Relaxed point defects in W2Se7Ga3 (P-6)

Each is one defect in a periodic cell, named by the atoms that it adds and removes. Nearby atoms may have rearranged, and its site needn't be the most stable one. Unless it was free, the lattice is the bulk crystal's, which may come from another functional.

One Se vacancy (Ga18Se41W12, charge -4), loosely relaxed in r2SCAN+rVV10:
71
Lattice="9.8391 5.6806 0 0 11.3613 0 0 0 15.1721" pbc="T T T"
W 4.942 2.872 0.036
W 0.017 5.699 0.012
W 3.319 5.696 0.033
W 4.974 8.52 0.014
W 1.676 8.576 0.049
W 3.353 11.4 -0.002
W 6.622 11.389 0.015
W 8.255 14.239 0.035
Se 1.636 4.597 1.63
Se 8.338 4.877 1.637
Se 4.997 4.79 1.679
Se 0.043 7.591 1.71
Se 3.315 7.595 1.707
Se 6.713 7.617 1.664
Se 8.279 10.347 1.655
Se 4.986 10.421 1.666
Se 1.694 10.546 1.705
Se 3.277 13.24 1.724
Se 6.602 13.289 1.704
Se 4.215 3.96 4.969
Se 4.22 11.191 5.024
Se 1.013 1.892 5.163
Se 0.898 5.737 5.242
Se 0.927 9.417 5.24
Se 7.599 5.683 5.266
Se 4.318 7.582 5.258
Se 7.572 9.526 5.317
Se 7.34 13.307 5.361
Ga 2.148 3.83 6.258
Ga 5.358 5.635 6.32
Ga 2.135 11.336 6.284
Ga 2.098 7.564 6.352
Ga 8.693 7.599 6.363
Ga 5.348 9.529 6.395
Ga 8.583 15.076 6.427
Ga 8.55 11.519 6.461
Ga 4.628 13.248 6.556
Ga 2.368 3.677 8.675
Ga 2.28 11.341 8.714
Ga 5.466 5.556 8.754
Ga 2.181 7.52 8.783
Ga 8.747 7.581 8.783
Ga 5.414 9.472 8.833
Ga 5.781 12.881 8.769
Ga 8.758 11.432 8.893
Ga 8.753 15.079 8.864
Se 1.14 1.865 9.834
Se 4.501 3.624 9.879
Se 1.201 5.565 9.882
Se 7.65 5.687 9.917
Se 4.385 7.471 9.892
Se 1.129 9.451 9.896
Se 7.635 9.461 9.94
Se 4.278 11.229 10.09
Se 7.923 13.274 10.272
Se 0.006 1.954 13.352
Se 4.96 4.769 13.531
Se 0.055 7.615 13.544
Se 3.29 7.596 13.542
Se 6.572 7.603 13.452
Se 4.991 10.421 13.524
Se 1.685 10.456 13.518
Se 8.242 10.487 13.476
Se 3.346 13.286 13.478
Se 6.594 13.309 13.547
Se 8.306 16.146 13.546
Se 1.684 4.691 13.558
W 8.249 8.534 15.046
W 1.643 2.634 15.134
W 0.169 0.222 15.155
W 6.614 5.754 15.163

One Se vacancy (Ga18Se41W12, charge -3, atomic moments summing to 0.9 μB), relaxed in r2SCAN+rVV10:
71
Lattice="9.8391 5.6806 0 0 11.3613 0 0 0 15.1721" pbc="T T T"
W 4.954 2.876 0.036
W 0.056 5.682 0.015
W 3.329 5.697 0.035
W 4.984 8.528 0.017
W 1.68 8.569 0.042
W 3.339 11.396 0
W 6.629 11.385 0.02
W 8.261 14.233 0.035
Se 3.258 1.898 1.692
Se 1.657 4.628 1.658
Se 5.009 4.789 1.682
Se 8.339 4.855 1.653
Se 0.052 7.582 1.707
Se 3.325 7.601 1.703
Se 6.711 7.612 1.668
Se 4.984 10.428 1.671
Se 8.293 10.359 1.663
Se 1.677 10.54 1.687
Se 6.607 13.285 1.704
Se 4.21 3.95 4.969
Se 4.214 11.203 5.026
Se 1.012 1.894 5.168
Se 0.891 5.741 5.238
Se 0.919 9.42 5.237
Se 7.589 5.684 5.268
Se 4.314 7.581 5.256
Se 7.56 9.528 5.306
Se 7.331 13.304 5.352
Ga 2.139 3.833 6.261
Ga 5.349 5.631 6.319
Ga 2.093 7.566 6.348
Ga 2.128 11.334 6.287
Ga 8.686 7.604 6.358
Ga 5.34 9.532 6.389
Ga 8.575 15.071 6.421
Ga 8.541 11.517 6.453
Ga 4.624 13.252 6.567
Ga 2.361 3.671 8.679
Ga 2.269 11.343 8.719
Ga 5.461 5.56 8.754
Ga 2.178 7.519 8.781
Ga 8.746 7.578 8.779
Ga 5.41 9.471 8.829
Ga 5.777 12.885 8.775
Ga 8.755 11.426 8.887
Ga 8.758 15.086 8.86
Se 1.132 1.863 9.845
Se 4.494 3.631 9.882
Se 1.196 5.563 9.881
Se 7.646 5.687 9.916
Se 4.38 7.475 9.894
Se 1.13 9.448 9.903
Se 7.632 9.456 9.935
Se 4.273 11.228 10.088
Se 7.918 13.274 10.264
Se 0.023 1.94 13.366
Se 3.333 1.933 13.498
Se 1.705 4.716 13.533
Se 4.977 4.77 13.536
Se 0.06 7.603 13.542
Se 3.307 7.597 13.541
Se 6.596 7.601 13.465
Se 4.994 10.425 13.526
Se 1.686 10.452 13.51
Se 8.259 10.472 13.483
Se 6.6 13.3 13.546
Se 8.301 16.125 13.525
W 0.12 0.175 15.135
W 1.617 2.727 15.13
W 8.278 8.529 15.077
W 6.648 5.736 15.17

One interstitial Ga atom (Ga19Se42W12, charge -1), relaxed in r2SCAN+rVV10:
73
Lattice="9.8391 5.6806 0 0 11.3613 0 0 0 15.1721" pbc="T T T"
Se 1.575 4.63 1.646
Se 4.856 4.652 1.641
Se 3.199 7.481 1.649
Se 1.578 10.331 1.648
Se 8.138 10.336 1.644
Se 6.476 13.164 1.643
Se 6.491 7.482 1.656
Se 9.761 7.483 1.654
Se 4.856 10.312 1.653
Se 3.212 13.166 1.654
Se 9.775 13.163 1.65
Se 8.133 15.99 1.651
Se 7.82 13.275 4.962
Se 1.227 5.801 5.144
Se 4.505 3.935 5.209
Se 7.711 5.794 5.187
Se 4.457 7.762 5.206
Se 1.143 9.549 5.222
Se 7.745 9.586 5.19
Se 4.492 11.52 5.186
Se 1.23 1.946 5.275
Ga 5.744 13.373 6.232
Ga 2.289 3.929 6.348
Ga 5.545 5.857 6.325
Ga 2.259 7.71 6.344
Ga 5.556 9.666 6.346
Ga 8.878 11.476 6.3
Ga 8.743 15.136 6.252
Ga 8.815 7.692 6.356
Ga 3.205 12.7 7.041
Ga 0.774 11.296 7.06
Ga 5.595 13.365 8.69
Ga 8.846 15.269 8.705
Ga 2.303 3.853 8.765
Ga 5.558 5.831 8.755
Ga 8.893 7.637 8.77
Ga 2.293 7.657 8.78
Ga 5.606 9.604 8.784
Ga 8.864 11.509 8.764
Ga 2.345 11.419 9.034
Se 4.509 3.898 9.858
Se 1.209 5.779 9.928
Se 7.74 5.774 9.893
Se 4.485 7.716 9.929
Se 7.797 9.583 9.897
Se 7.767 13.366 9.934
Se 1.186 2.045 10.028
Se 1.139 9.457 10.002
Se 4.616 11.491 10.031
Se 1.575 4.63 13.474
Se 4.857 4.654 13.476
Se 3.201 7.483 13.475
Se 6.492 7.484 13.473
Se 9.756 7.481 13.481
Se 1.577 10.337 13.484
Se 4.853 10.31 13.481
Se 8.135 10.333 13.48
Se 3.21 13.163 13.47
Se 6.48 13.163 13.473
Se 9.771 13.165 13.468
Se 8.136 15.992 13.477
W 1.567 2.74 15.148
W 3.208 5.589 15.146
W 6.498 5.591 15.148
W 1.565 8.436 15.147
W 6.487 11.27 15.148
W 9.778 11.273 15.145
W 4.843 14.118 15.144
W 8.127 14.101 15.148
W 4.847 8.42 15.151
W 8.124 8.436 15.152
W 3.22 11.273 15.152
W 9.767 16.95 15.153

One interstitial Ga atom (Ga19Se42W12, charge -3), loosely relaxed in r2SCAN+rVV10:
73
Lattice="9.8391 5.6806 0 0 11.3613 0 0 0 15.1721" pbc="T T T"
W 1.778 3.021 0.004
W 5.041 3.033 0.007
W 3.415 5.874 0.004
W 6.705 5.873 0.005
W 1.764 8.716 0.002
W 3.42 11.546 0.004
W 8.338 14.385 -0.001
Se 5.082 10.591 1.649
Se 0.122 2.083 1.666
Se 3.413 2.071 1.686
Se 1.785 4.915 1.678
Se 5.063 4.93 1.684
Se 8.345 4.914 1.679
Se 0.134 7.753 1.682
Se 3.406 7.773 1.669
Se 6.697 7.763 1.677
Se 1.782 10.606 1.685
Se 8.339 10.616 1.669
Se 6.687 13.443 1.666
Se 3.936 11.034 4.69
Se 7.491 9.298 5.136
Se 4.134 3.648 5.16
Se 4.106 7.242 5.153
Se 0.876 1.758 5.286
Se 0.814 5.519 5.25
Se 7.415 5.46 5.347
Se 0.816 9.284 5.274
Se 7.375 13.109 5.254
Ga 5.115 9.36 6.041
Ga 1.956 7.382 6.348
Ga 2.087 11.196 6.26
Ga 2.019 3.661 6.382
Ga 8.449 7.419 6.424
Ga 8.41 11.227 6.418
Ga 5.048 12.965 6.406
Ga 5.224 5.453 6.491
Ga 8.487 14.897 6.48
Ga 5.779 10.965 7.951
Ga 5.903 8.036 8.058
Ga 2.27 11.277 8.707
Ga 2.076 7.414 8.79
Ga 8.654 7.427 8.829
Ga 8.587 11.268 8.834
Ga 2.103 3.677 8.852
Ga 5.224 5.431 8.948
Ga 5.518 13.619 8.878
Ga 8.666 14.955 8.908
Se 1.033 1.722 9.902
Se 4.227 7.484 9.915
Se 7.437 9.323 9.856
Se 1.093 9.392 9.889
Se 4.342 11.438 9.925
Se 0.955 5.549 9.977
Se 7.514 5.517 9.963
Se 7.774 13.125 10.243
Se 4.065 3.787 10.33
Se 0.126 2.083 13.502
Se 3.412 2.072 13.5
Se 1.788 4.911 13.501
Se 5.064 4.934 13.508
Se 8.342 4.914 13.501
Se 0.133 7.759 13.486
Se 3.397 7.764 13.496
Se 6.698 7.756 13.486
Se 1.783 10.608 13.494
Se 5.058 10.594 13.49
Se 8.345 10.609 13.479
Se 6.679 13.46 13.502
W 0.138 0.182 15.17
W 0.142 5.867 15.167
W 5.056 8.695 15.161
W 8.325 8.722 15.167
W 6.704 11.556 15.151

One interstitial Ga atom (Ga19Se42W12, charge -2, atomic moments summing to 0.6 μB), relaxed in r2SCAN+rVV10:
73
Lattice="9.8391 5.6806 0 0 11.3613 0 0 0 15.1721" pbc="T T T"
W 0.15 0.181 0.002
W 1.786 3.021 0.001
W 5.056 3.029 0.001
W 6.714 5.872 0.002
W 3.429 11.544 0.005
W 8.347 14.386 -0.001
Se 0.133 2.082 1.668
Se 3.424 2.073 1.68
Se 1.798 4.915 1.67
Se 5.07 4.927 1.676
Se 8.354 4.913 1.678
Se 0.146 7.75 1.675
Se 3.415 7.768 1.666
Se 6.706 7.758 1.678
Se 1.797 10.602 1.685
Se 5.082 10.586 1.662
Se 8.351 10.612 1.671
Se 6.697 13.444 1.666
Se 4.066 11.272 4.986
Se 4.111 7.277 5.135
Se 7.496 9.307 5.093
Se 4.189 3.601 5.238
Se 0.892 5.517 5.223
Se 0.892 9.328 5.23
Se 0.874 1.792 5.27
Se 7.427 5.493 5.284
Se 7.473 13.126 5.262
Ga 5.163 9.337 6.056
Ga 2.01 11.246 6.323
Ga 2.037 3.658 6.408
Ga 1.972 7.407 6.353
Ga 8.454 7.435 6.397
Ga 8.509 11.185 6.353
Ga 8.565 14.986 6.421
Ga 5.259 5.485 6.477
Ga 5.293 13.031 6.469
Ga 5.833 10.807 8.019
Ga 5.881 7.957 8.062
Ga 2.042 7.433 8.794
Ga 8.607 7.422 8.811
Ga 8.56 11.231 8.767
Ga 2.119 11.269 8.761
Ga 8.63 15.014 8.847
Ga 2.024 3.703 8.879
Ga 5.213 5.374 8.93
Ga 5.247 13.483 8.924
Se 0.961 1.751 9.945
Se 4.201 7.425 9.907
Se 7.405 9.329 9.858
Se 1.012 9.371 9.932
Se 4.263 11.357 9.9
Se 7.487 5.518 9.969
Se 0.872 5.593 9.982
Se 7.547 13.142 9.989
Se 4.024 3.745 10.329
Se 0.133 2.081 13.505
Se 3.422 2.068 13.501
Se 1.799 4.909 13.495
Se 5.076 4.931 13.502
Se 8.354 4.915 13.502
Se 0.144 7.755 13.488
Se 3.41 7.765 13.489
Se 6.708 7.755 13.485
Se 1.795 10.607 13.493
Se 5.07 10.591 13.496
Se 8.349 10.605 13.483
Se 6.696 13.45 13.5
W 0.152 5.86 15.165
W 3.426 5.878 15.168
W 1.779 8.715 15.169
W 5.065 8.691 15.163
W 8.333 8.718 15.17
W 6.71 11.552 15.161

One interstitial W atom (Ga18Se42W13, charge +2), relaxed in r2SCAN+rVV10:
73
Lattice="9.8391 5.6806 0 0 11.3613 0 0 0 15.1721" pbc="T T T"
W 0.015 5.683 0
W 3.289 5.68 -0.001
W 6.577 5.686 -0.001
W 1.642 8.535 -0.001
W 4.924 8.498 0.001
W 8.201 8.531 0
W 6.577 11.375 0
W 8.208 14.197 0
Se 4.935 10.405 1.644
Se 3.287 1.898 1.671
Se 1.655 4.725 1.668
Se 4.936 4.745 1.67
Se 0.011 7.578 1.674
Se 3.275 7.573 1.669
Se 6.571 7.574 1.677
Se 9.837 7.577 1.666
Se 1.656 10.429 1.669
Se 8.215 10.425 1.668
Se 6.558 13.263 1.67
Se 8.215 16.087 1.667
Se 4.375 11.348 4.703
Se 1.085 1.907 5.222
Se 1.12 5.684 5.179
Se 7.645 5.677 5.176
Se 4.394 7.549 5.216
Se 1.084 9.437 5.222
Se 7.709 9.441 5.169
Se 7.698 13.24 5.222
Se 4.369 3.781 5.265
Ga 5.469 9.549 6.079
Ga 2.272 11.354 6.106
Ga 5.448 13.138 6.119
Ga 8.794 11.334 6.348
Ga 2.168 3.807 6.387
Ga 5.506 5.675 6.38
Ga 8.732 7.534 6.362
Ga 2.203 7.552 6.364
Ga 8.73 15.177 6.359
W 4.369 11.329 7.59
Ga 2.155 3.83 8.818
Ga 5.491 5.681 8.804
Ga 8.724 7.533 8.8
Ga 2.18 7.572 8.788
Ga 8.769 11.345 8.777
Ga 8.717 15.192 8.779
Ga 5.437 9.539 9.093
Ga 2.254 11.401 9.06
Ga 5.384 13.185 9.05
Se 1.069 9.463 9.923
Se 7.665 13.254 9.894
Se 1.062 1.932 9.977
Se 4.348 3.813 9.958
Se 1.076 5.717 9.981
Se 7.64 5.676 9.991
Se 4.366 7.55 9.957
Se 7.689 9.448 9.962
Se 4.363 11.359 10.462
Se 3.287 1.901 13.495
Se 1.654 4.728 13.502
Se 4.937 4.743 13.504
Se 0.012 7.578 13.496
Se 3.275 7.575 13.502
Se 6.57 7.573 13.493
Se 9.837 7.576 13.506
Se 1.654 10.425 13.497
Se 4.941 10.401 13.525
Se 8.216 10.428 13.501
Se 6.56 13.26 13.499
Se 8.214 16.085 13.503
W 1.645 2.84 15.169
W 4.921 2.847 15.17
W 0.008 11.36 15.17
W 3.29 11.371 15.166

One interstitial W atom (Ga18Se42W13, charge +4, atomic moments summing to 1.8 μB), relaxed in r2SCAN+rVV10:
73
Lattice="9.8391 5.6806 0 0 11.3613 0 0 0 15.1721" pbc="T T T"
W 1.665 2.821 0.105
W 4.919 2.853 0.079
W 0.012 5.673 0.079
W 3.282 5.68 0.064
W 6.559 5.71 0.1
W 1.614 8.514 0.108
W 4.91 8.513 0.079
W 8.147 8.532 0.091
W 3.306 11.394 0.099
W 6.562 11.359 0.063
W 8.217 14.156 0.096
W 0.001 0.001 0.176
Se 1.665 4.734 1.741
Se 4.91 4.75 1.743
Se 3.274 7.553 1.742
Se 4.955 10.402 1.744
Se 8.197 10.446 1.746
Se 6.537 13.23 1.743
Se 0.003 7.535 1.782
Se 6.527 7.59 1.781
Se 9.793 7.662 1.788
Se 1.737 10.41 1.8
Se 3.314 13.272 1.783
Se 8.147 16.018 1.789
W 0 0.007 3.382
Se 1.082 1.745 5.108
Se 4.394 3.752 5.07
Se 1.06 5.689 5.062
Se 7.793 5.718 5.117
Se 4.392 7.6 5.058
Se 7.669 9.46 5.123
Se 0.966 9.569 5.125
Se 4.363 11.346 5.119
Se 7.65 13.266 5.119
Ga 2.239 3.877 6.212
Ga 5.382 5.687 6.211
Ga 2.228 7.509 6.206
Ga 5.487 9.478 6.282
Ga 8.727 11.371 6.284
Ga 5.473 13.223 6.286
Ga 8.746 7.647 6.372
Ga 2.263 11.332 6.385
Ga 8.676 15.092 6.394
Ga 2.166 3.742 8.671
Ga 5.518 5.687 8.674
Ga 2.158 7.619 8.67
Ga 5.478 9.483 8.714
Ga 8.725 11.368 8.715
Ga 5.479 13.225 8.717
Ga 8.758 7.589 8.815
Ga 2.205 11.351 8.822
Ga 8.735 15.146 8.83
Se 4.37 3.8 9.754
Se 1.115 5.678 9.757
Se 4.361 7.559 9.763
Se 1.117 1.907 9.907
Se 7.631 5.694 9.904
Se 1.103 9.443 9.909
Se 7.646 9.484 9.891
Se 4.398 11.353 9.905
Se 7.642 13.237 9.902
Se 3.283 1.898 13.574
Se 1.647 4.703 13.577
Se 4.943 4.749 13.574
Se 9.825 7.549 13.644
Se 0.01 7.569 13.575
Se 3.252 7.586 13.578
Se 6.553 7.57 13.567
Se 1.627 10.44 13.643
Se 4.912 10.409 13.575
Se 8.209 10.411 13.57
Se 6.562 13.262 13.576
Se 8.232 16.093 13.643

One interstitial W atom (Ga18Se42W13, charge +6), relaxed in r2SCAN+rVV10:
73
Lattice="9.8391 5.6806 0 0 11.3613 0 0 0 15.1721" pbc="T T T"
W 4.875 2.836 0.049
W 0 0.007 0.079
W 1.644 2.829 0.052
W 3.256 5.682 0.076
W 6.564 5.703 0.064
W 1.612 8.528 0.071
W 4.919 8.497 0.064
W 8.18 8.508 0.055
W 3.297 11.366 0.059
W 6.563 11.35 0.072
W 9.825 11.364 0.052
W 8.212 14.149 0.073
Se 3.259 1.888 1.747
Se 1.621 4.716 1.721
Se 3.258 7.581 1.73
Se 9.826 7.588 1.727
Se 1.658 10.43 1.733
Se 4.92 10.389 1.729
Se 8.209 10.406 1.728
Se 4.977 4.713 1.761
Se 0.007 7.548 1.753
Se 6.559 7.581 1.753
Se 6.476 13.297 1.778
Se 8.155 16.03 1.767
W 6.606 15.094 3.687
Se 1.13 1.882 5.068
Se 4.535 3.767 5.123
Se 7.534 5.619 5.086
Se 1.093 5.703 5.07
Se 4.36 7.572 5.13
Se 7.636 9.442 5.071
Se 1.099 9.48 5.11
Se 4.395 11.358 5.12
Se 7.64 13.347 5.11
Ga 2.044 3.8 6.271
Ga 2.178 7.59 6.288
Ga 8.846 7.696 6.281
Ga 5.463 9.457 6.289
Ga 8.829 11.194 6.285
Ga 2.208 11.357 6.279
Ga 5.414 5.793 6.406
Ga 5.413 13.155 6.386
Ga 8.852 15.188 6.354
Ga 2.232 3.797 8.733
Ga 2.182 7.589 8.725
Ga 8.742 7.551 8.737
Ga 5.469 9.468 8.724
Ga 2.201 11.366 8.714
Ga 8.743 11.373 8.739
Ga 8.748 15.173 8.84
Ga 5.462 5.707 8.87
Ga 5.486 13.268 8.865
Se 1.107 1.91 9.807
Se 1.098 5.673 9.821
Se 7.666 9.463 9.826
Se 4.366 3.792 9.916
Se 7.662 5.704 9.923
Se 4.353 7.608 9.897
Se 1.11 9.483 9.873
Se 4.378 11.358 9.87
Se 7.687 13.246 9.896
Se 6.553 7.564 13.54
Se 3.27 13.243 13.532
Se 9.833 13.253 13.542
Se 1.642 4.733 13.555
Se 4.919 4.747 13.577
Se 3.259 7.566 13.569
Se 9.83 7.556 13.557
Se 1.633 10.426 13.568
Se 4.936 10.4 13.565
Se 8.189 10.409 13.555
Se 6.543 13.247 13.577
Se 8.206 16.068 13.593

One interstitial W atom (Ga18Se42W13, charge -2), relaxed in r2SCAN+rVV10:
73
Lattice="9.8391 5.6806 0 0 11.3613 0 0 0 15.1721" pbc="T T T"
W 6.549 11.384 0.002
W 9.833 11.384 0.001
Se 4.913 10.413 1.649
Se 3.264 1.913 1.676
Se 1.632 4.744 1.674
Se 8.192 4.743 1.665
Se 4.913 4.766 1.661
Se 3.247 7.594 1.658
Se 6.548 7.588 1.675
Se 9.81 7.594 1.662
Se 1.634 10.444 1.664
Se 8.193 10.443 1.679
Se 6.535 13.276 1.674
Se 9.825 13.276 1.675
Se 4.437 11.322 4.703
Se 4.294 3.832 5.109
Se 4.308 7.413 5.054
Se 1.025 9.414 5.13
Se 1.052 1.869 5.155
Se 7.641 5.648 5.271
Se 0.933 5.651 5.326
Se 7.531 9.38 5.286
Se 7.551 13.257 5.304
Ga 5.148 9.389 6.245
Ga 2.338 11.304 6.166
Ga 2.151 3.731 6.339
Ga 5.415 5.644 6.34
Ga 2.167 7.574 6.307
Ga 5.201 13.242 6.269
Ga 8.752 7.565 6.372
Ga 8.748 15.091 6.378
Ga 8.509 11.312 6.48
W 4.411 11.326 7.588
Ga 2.371 7.704 8.727
Ga 2.322 3.704 8.766
Ga 5.492 5.671 8.778
Ga 8.854 7.569 8.81
Ga 8.841 15.117 8.808
Ga 8.832 11.348 8.891
Ga 2.368 11.416 8.914
Ga 5.699 9.687 8.972
Ga 5.599 13.053 8.985
Se 1.273 5.713 9.843
Se 4.48 3.764 9.948
Se 7.702 5.666 9.889
Se 4.531 7.61 9.919
Se 1.158 9.483 9.948
Se 1.156 1.914 10.013
Se 7.868 9.41 10.11
Se 7.82 13.268 10.073
Se 4.435 11.342 10.476
Se 3.265 1.915 13.488
Se 1.627 4.743 13.492
Se 8.193 4.74 13.49
Se 4.91 4.761 13.494
Se 3.252 7.592 13.486
Se 6.549 7.59 13.484
Se 9.811 7.597 13.498
Se 1.636 10.446 13.489
Se 4.917 10.417 13.517
Se 8.191 10.449 13.503
Se 6.531 13.273 13.498
Se 9.825 13.272 13.488
W 1.622 2.854 15.169
W 4.897 2.865 15.169
W 3.261 5.699 15.163
W 6.556 5.7 15.163
W 9.825 5.699 15.164
W 1.616 8.549 15.162
W 4.903 8.519 15.164
W 8.174 8.55 15.169
W 3.272 11.386 15.167
W 8.182 14.213 15.167

One interstitial W atom (Ga18Se42W13, charge -4), loosely relaxed in r2SCAN+rVV10:
73
Lattice="9.8391 5.6806 0 0 11.3613 0 0 0 15.1721" pbc="T T T"
Se 4.947 4.599 1.539
Se 1.628 4.564 1.62
Se 3.263 7.397 1.612
Se 6.543 7.408 1.59
Se 9.792 7.406 1.571
Se 4.907 10.203 1.58
Se 1.624 10.258 1.623
Se 8.187 10.251 1.616
Se 6.53 13.085 1.628
Se 9.815 13.09 1.618
Se 8.187 15.933 1.598
Se 3.245 13.109 1.655
Se 4.82 11.67 4.218
Se 3.932 4.272 4.273
W 3.267 2.028 4.735
Se 0.759 2.056 4.723
Se 1.008 5.699 5.44
Se 7.652 5.834 5.433
Se 1.276 9.629 5.437
Se 7.585 13.524 5.409
Se 4.422 7.517 5.521
Se 7.437 9.665 5.464
Ga 8.772 7.816 6.432
Ga 5.17 14.026 6.434
Ga 8.876 15.331 6.449
Ga 2.257 3.613 6.467
Ga 5.436 5.337 6.538
Ga 2.189 7.605 6.467
Ga 5.022 9.778 6.483
Ga 2.963 11.434 6.481
Ga 8.617 11.56 6.465
Ga 5.437 13.396 8.835
Ga 2.241 3.936 8.906
Ga 5.518 5.894 8.929
Ga 2.246 7.694 8.902
Ga 8.884 7.74 8.891
Ga 5.523 9.578 8.892
Ga 2.327 11.494 8.866
Ga 8.734 11.539 8.895
Ga 8.817 15.332 8.878
Se 1.091 5.818 10.042
Se 1.154 9.587 10.037
Se 7.671 13.465 10.026
Se 1.194 2.032 10.089
Se 4.382 3.939 10.104
Se 7.777 5.869 10.076
Se 7.747 9.595 10.066
Se 4.376 7.734 10.164
Se 4.477 11.508 10.161
Se 1.62 4.553 13.426
Se 4.912 4.571 13.43
Se 3.227 7.398 13.426
Se 6.547 7.421 13.382
Se 9.81 7.411 13.422
Se 4.897 10.243 13.439
Se 1.648 10.255 13.447
Se 8.185 10.281 13.437
Se 3.26 13.092 13.431
Se 6.52 13.086 13.439
Se 9.82 13.092 13.437
Se 8.209 15.902 13.41
W 1.62 2.672 15.104
W 3.253 5.512 15.097
W 6.579 5.534 15.057
W 4.894 8.32 15.071
W 1.619 8.357 15.119
W 8.164 8.375 15.084
W 3.266 11.212 15.123
W 6.538 11.198 15.115
W 9.826 11.197 15.109
W 4.89 14.03 15.118
W 8.171 14.03 15.105
W 9.829 16.873 15.092

One interstitial W atom (Ga18Se42W13, charge +1, atomic moments summing to 0.7 μB), relaxed in r2SCAN+rVV10:
73
Lattice="9.8391 5.6806 0 0 11.3613 0 0 0 15.1721" pbc="T T T"
W 1.645 2.836 -0.001
W 3.287 5.68 -0.001
W 6.577 5.683 -0.001
W 1.642 8.529 -0.001
W 4.925 8.499 -0.001
W 0.008 11.36 -0.002
W 6.577 11.371 -0.002
W 8.205 14.194 -0.001
Se 4.937 10.402 1.645
Se 3.287 1.897 1.673
Se 1.654 4.724 1.669
Se 4.935 4.743 1.669
Se 0.011 7.576 1.675
Se 3.276 7.572 1.671
Se 6.57 7.571 1.678
Se 9.834 7.576 1.663
Se 1.655 10.425 1.67
Se 8.217 10.427 1.668
Se 6.558 13.259 1.671
Se 8.215 16.084 1.668
Se 4.359 11.319 4.702
Se 1.062 1.949 5.166
Se 1.114 5.71 5.209
Se 7.646 5.679 5.185
Se 4.403 7.556 5.225
Se 7.728 9.437 5.155
Se 1.076 9.464 5.227
Se 7.67 13.24 5.249
Se 4.37 3.776 5.253
Ga 5.507 9.551 6.106
Ga 2.242 11.424 6.108
Ga 5.4 13.108 6.144
Ga 2.171 3.803 6.373
Ga 5.498 5.669 6.376
Ga 8.741 7.541 6.365
Ga 2.209 7.588 6.371
Ga 8.774 11.335 6.363
Ga 8.727 15.175 6.367
W 4.329 11.284 7.584
Ga 2.164 3.814 8.802
Ga 5.493 5.673 8.797
Ga 8.737 7.544 8.801
Ga 2.2 7.593 8.792
Ga 8.761 11.34 8.792
Ga 8.719 15.181 8.785
Ga 5.379 13.126 9.015
Ga 5.498 9.55 9.066
Ga 2.239 11.438 9.058
Se 4.361 3.785 9.926
Se 4.393 7.557 9.945
Se 1.068 9.473 9.929
Se 7.658 13.248 9.9
Se 1.055 1.956 10.008
Se 1.098 5.72 9.957
Se 7.645 5.68 9.981
Se 7.723 9.441 10.007
Se 4.358 11.329 10.463
Se 3.287 1.898 13.495
Se 1.654 4.725 13.5
Se 4.935 4.744 13.501
Se 0.01 7.576 13.494
Se 3.276 7.573 13.5
Se 6.569 7.571 13.492
Se 9.833 7.576 13.506
Se 1.654 10.424 13.499
Se 4.937 10.401 13.524
Se 8.217 10.427 13.501
Se 6.558 13.259 13.498
Se 8.214 16.084 13.502
W 4.922 2.848 15.171
W 0.019 5.684 15.17
W 8.196 8.531 15.171
W 3.289 11.369 15.17

One interstitial W atom (Ga18Se42W13, charge +3, atomic moments summing to 2.7 μB), relaxed in r2SCAN+rVV10:
73
Lattice="9.8391 5.6806 0 0 11.3613 0 0 0 15.1721" pbc="T T T"
W 3.278 5.685 0.045
W 6.558 11.365 0.049
W 0 0.004 0.132
W 1.664 2.821 0.079
W 4.92 2.861 0.062
W 0.008 5.673 0.063
W 6.561 5.72 0.077
W 1.603 8.518 0.08
W 4.904 8.521 0.065
W 8.148 8.527 0.074
W 3.297 11.404 0.076
W 8.221 14.167 0.076
Se 1.662 4.729 1.722
Se 4.913 4.761 1.724
Se 3.261 7.563 1.722
Se 4.941 10.413 1.727
Se 8.192 10.441 1.728
Se 6.542 13.242 1.727
Se 3.31 1.916 1.764
Se 0 7.54 1.763
Se 6.525 7.594 1.764
Se 9.8 7.659 1.787
Se 1.726 10.41 1.791
Se 8.147 16.031 1.786
W 0.001 0.008 3.435
Se 4.401 3.742 5.077
Se 1.057 5.682 5.072
Se 4.399 7.601 5.064
Se 7.673 9.447 5.139
Se 4.361 11.346 5.138
Se 7.661 13.262 5.135
Se 1.071 1.753 5.166
Se 7.793 5.703 5.172
Se 0.987 9.561 5.17
Ga 2.237 3.858 6.21
Ga 5.392 5.684 6.21
Ga 2.231 7.508 6.207
Ga 5.489 9.476 6.295
Ga 8.727 11.361 6.298
Ga 5.481 13.22 6.299
Ga 8.743 7.641 6.411
Ga 2.264 11.331 6.413
Ga 8.687 15.085 6.419
Ga 2.172 3.743 8.669
Ga 5.515 5.679 8.671
Ga 2.167 7.608 8.669
Ga 5.481 9.481 8.729
Ga 8.726 11.36 8.731
Ga 5.486 13.222 8.731
Ga 8.752 7.59 8.841
Ga 2.21 11.348 8.842
Ga 8.737 15.136 8.846
Se 4.372 3.795 9.769
Se 1.118 5.673 9.77
Se 4.366 7.552 9.776
Se 1.123 1.911 9.921
Se 7.624 5.686 9.92
Se 1.111 9.429 9.921
Se 7.642 9.485 9.921
Se 4.405 11.353 9.926
Se 7.647 13.227 9.925
Se 6.548 7.578 13.549
Se 3.285 1.905 13.554
Se 1.644 4.708 13.558
Se 4.94 4.755 13.556
Se 0.004 7.569 13.555
Se 3.249 7.592 13.559
Se 9.823 7.553 13.618
Se 1.623 10.445 13.615
Se 4.909 10.416 13.56
Se 8.204 10.414 13.557
Se 6.56 13.267 13.561
Se 8.229 16.099 13.618
